Relaxed structures: Pm-3m RbCaF3(100) on Pm-3m KHgF3(100)

1 cell of RbCaF3(100) on 1 of KHgF3(100), with [001] along [010]; the film is strained by +1.6% and +1.6% in the plane and −0.4% along its normal. The learned potential PET-MAD placed the film on the substrate, for up to three pairs of terminations. DFT then relaxed up to 6 Å on each side of the interface, with the rest of the substrate held and the rest of the film rigid, and the same atoms of each slab alone.

The interface (5 Ca, 30 F, 5 Hg, 5 K and 5 Rb atoms), relaxed in r2SCAN+rVV10:
50
Lattice="4.5102 0 0 0 4.5102 0 0 0 56" pbc="T T F"
F 2.127 2.967 7.187
K 4.392 4.198 7.548
F 4.323 1.912 8.943
Hg 2.063 2.162 9.261
F 1.755 4.448 9.789
F 2.729 2.24 11.433
K 4.227 0.005 11.593
F 2.255 0 13.66
F 0 2.255 13.66
Hg 2.255 2.255 13.66
K 0 0 15.915
F 2.255 2.255 15.915
F 2.255 0 18.171
F 0 2.255 18.171
Hg 2.255 2.255 18.171
K 0 0 20.426
F 2.255 2.255 20.426
F 2.255 0 22.681
F 0 2.255 22.681
Hg 2.255 2.255 22.681
K 4.346 0.044 24.69
F 2.489 2.128 24.917
F 0.233 1.52 26.891
F 2.908 4.262 26.913
Hg 2.312 2.157 27.2
Ca 4.105 0.364 28.911
F 3.78 2.651 29.127
F 1.815 0.693 29.156
F 4.126 0.32 31.12
Rb 1.808 2.673 31.237
F 1.828 0.377 33.329
Ca 4.083 0.377 33.329
F 4.083 2.632 33.329
F 4.083 0.377 35.54
Rb 1.828 2.632 35.54
F 1.828 0.377 37.751
Ca 4.083 0.377 37.751
F 4.083 2.632 37.751
F 4.083 0.377 39.962
Rb 1.828 2.632 39.962
F 1.828 0.377 42.173
Ca 4.083 0.377 42.173
F 4.083 2.632 42.173
Rb 1.821 2.628 44.34
F 4.085 0.38 44.377
F 1.825 0.373 46.561
Ca 4.079 0.375 46.598
F 4.082 2.632 46.558
Rb 1.828 2.631 48.536
F 4.08 0.381 48.786

The strained slab of Pm-3m RbCaF3(100) alone (5 Ca, 15 F and 5 Rb atoms), relaxed in r2SCAN+rVV10:
25
Lattice="4.5102 0 0 0 4.5102 0 0 0 33.6" pbc="T T F"
F 1.804 0.38 6.915
Ca 4.059 0.38 6.9
F 4.058 2.635 6.912
F 4.057 0.379 9.044
Rb 1.811 2.636 9.014
F 1.812 0.374 11.252
Ca 4.067 0.374 11.252
F 4.067 2.629 11.252
F 4.067 0.374 13.463
Rb 1.812 2.629 13.463
F 1.812 0.374 15.674
Ca 4.067 0.374 15.674
F 4.067 2.629 15.674
F 4.067 0.374 17.885
Rb 1.812 2.629 17.885
F 1.812 0.374 20.096
Ca 4.067 0.374 20.096
F 4.067 2.629 20.096
F 4.069 0.377 22.299
Rb 1.805 2.625 22.263
F 1.809 0.37 24.484
Ca 4.062 0.372 24.521
F 4.066 2.629 24.48
Rb 1.812 2.628 26.459
F 4.064 0.378 26.709

The interface (5 Ca, 30 F, 5 Hg, 5 K and 5 Rb atoms), relaxed in r2SCAN+rVV10:
50
Lattice="4.5102 0 0 0 4.5102 0 0 0 56" pbc="T T F"
Hg 2.244 2.246 6.965
F 4.499 2.241 7.096
F 2.241 4.5 7.072
K 4.504 4.496 9.118
F 2.253 2.251 9.244
F 2.255 0 11.488
F 0 2.255 11.488
Hg 2.255 2.255 11.488
K 0 0 13.743
F 2.255 2.255 13.743
F 2.255 0 15.999
F 0 2.255 15.999
Hg 2.255 2.255 15.999
K 0 0 18.254
F 2.255 2.255 18.254
F 2.255 0 20.509
F 0 2.255 20.509
Hg 2.255 2.255 20.509
K 4.165 0.016 22.637
F 2.76 2.287 22.734
F 1.732 0.072 24.348
Hg 1.964 2.353 24.831
F 4.246 2.559 25.31
K 4.301 0.175 26.956
F 2.027 1.626 26.95
Ca 2.041 2.006 29.139
F 4.295 1.962 29.13
F 2.038 4.245 29.161
F 2.04 1.983 31.334
Rb 4.305 4.255 31.335
Ca 2.045 1.992 33.534
F 4.301 1.992 33.534
F 2.045 4.247 33.534
F 2.045 1.992 35.745
Rb 4.301 4.247 35.745
Ca 2.045 1.992 37.956
F 4.301 1.992 37.956
F 2.045 4.247 37.956
F 2.045 1.992 40.167
Rb 4.301 4.247 40.167
Ca 2.045 1.992 42.378
F 4.301 1.992 42.378
F 2.045 4.247 42.378
Rb 4.294 4.243 44.545
F 2.047 1.995 44.582
Ca 2.041 1.99 46.803
F 4.298 1.988 46.767
F 2.044 4.247 46.763
Rb 4.3 4.246 48.741
F 2.042 1.996 48.991

The interface (5 Ca, 30 F, 5 Hg, 5 K and 5 Rb atoms), relaxed in r2SCAN+rVV10:
50
Lattice="4.5102 0 0 0 4.5102 0 0 0 56" pbc="T T F"
F 2.127 2.967 7.019
K 4.392 4.198 7.38
F 4.323 1.912 8.775
Hg 2.063 2.162 9.093
F 1.755 4.448 9.621
F 2.729 2.24 11.265
K 4.227 0.005 11.425
F 2.255 0 13.492
F 0 2.255 13.492
Hg 2.255 2.255 13.492
K 0 0 15.748
F 2.255 2.255 15.748
F 2.255 0 18.003
F 0 2.255 18.003
Hg 2.255 2.255 18.003
K 0 0 20.258
F 2.255 2.255 20.258
F 2.255 0 22.513
F 0 2.255 22.513
Hg 2.255 2.255 22.513
F 2.261 2.706 24.748
K 0.003 4.17 24.703
F 0.015 1.738 26.508
Hg 2.272 1.99 26.886
F 2.303 4.26 27.231
F 2.187 2.031 29.143
Rb 0.026 4.315 29.134
F 4.491 2.058 31.333
Ca 2.238 2.055 31.352
F 2.236 4.31 31.368
F 2.235 2.059 33.549
Rb 4.494 4.311 33.559
Ca 2.238 2.059 35.75
F 4.493 2.059 35.75
F 2.238 4.314 35.75
F 2.238 2.059 37.961
Rb 4.493 4.314 37.961
Ca 2.238 2.059 40.172
F 4.493 2.059 40.172
F 2.238 4.314 40.172
F 2.238 2.059 42.383
Rb 4.493 4.314 42.383
Ca 2.238 2.059 44.594
F 4.493 2.059 44.594
F 2.238 4.314 44.594
F 2.238 2.06 46.806
Rb 4.49 4.314 46.833
Ca 2.235 2.057 48.949
F 4.49 2.058 48.951
F 2.231 4.313 48.956

The strained slab of Pm-3m RbCaF3(100) alone (5 Ca, 15 F and 5 Rb atoms), relaxed in r2SCAN+rVV10:
25
Lattice="4.5102 0 0 0 4.5102 0 0 0 33.6" pbc="T T F"
F 2.227 2.15 6.904
Rb 0.02 4.239 7.139
F 4.509 2.036 9.125
Ca 2.256 2.051 9.082
F 2.261 4.31 9.131
F 2.244 2.074 11.305
Rb 4.509 4.311 11.341
Ca 2.245 2.069 13.505
F 4.5 2.069 13.505
F 2.245 4.324 13.505
F 2.245 2.069 15.716
Rb 4.5 4.324 15.716
Ca 2.245 2.069 17.927
F 4.5 2.069 17.927
F 2.245 4.324 17.927
F 2.245 2.069 20.138
Rb 4.5 4.324 20.138
Ca 2.245 2.069 22.349
F 4.5 2.069 22.349
F 2.245 4.324 22.349
F 2.246 2.07 24.561
Rb 4.497 4.324 24.588
Ca 2.243 2.067 26.704
F 4.497 2.068 26.705
F 2.238 4.323 26.711
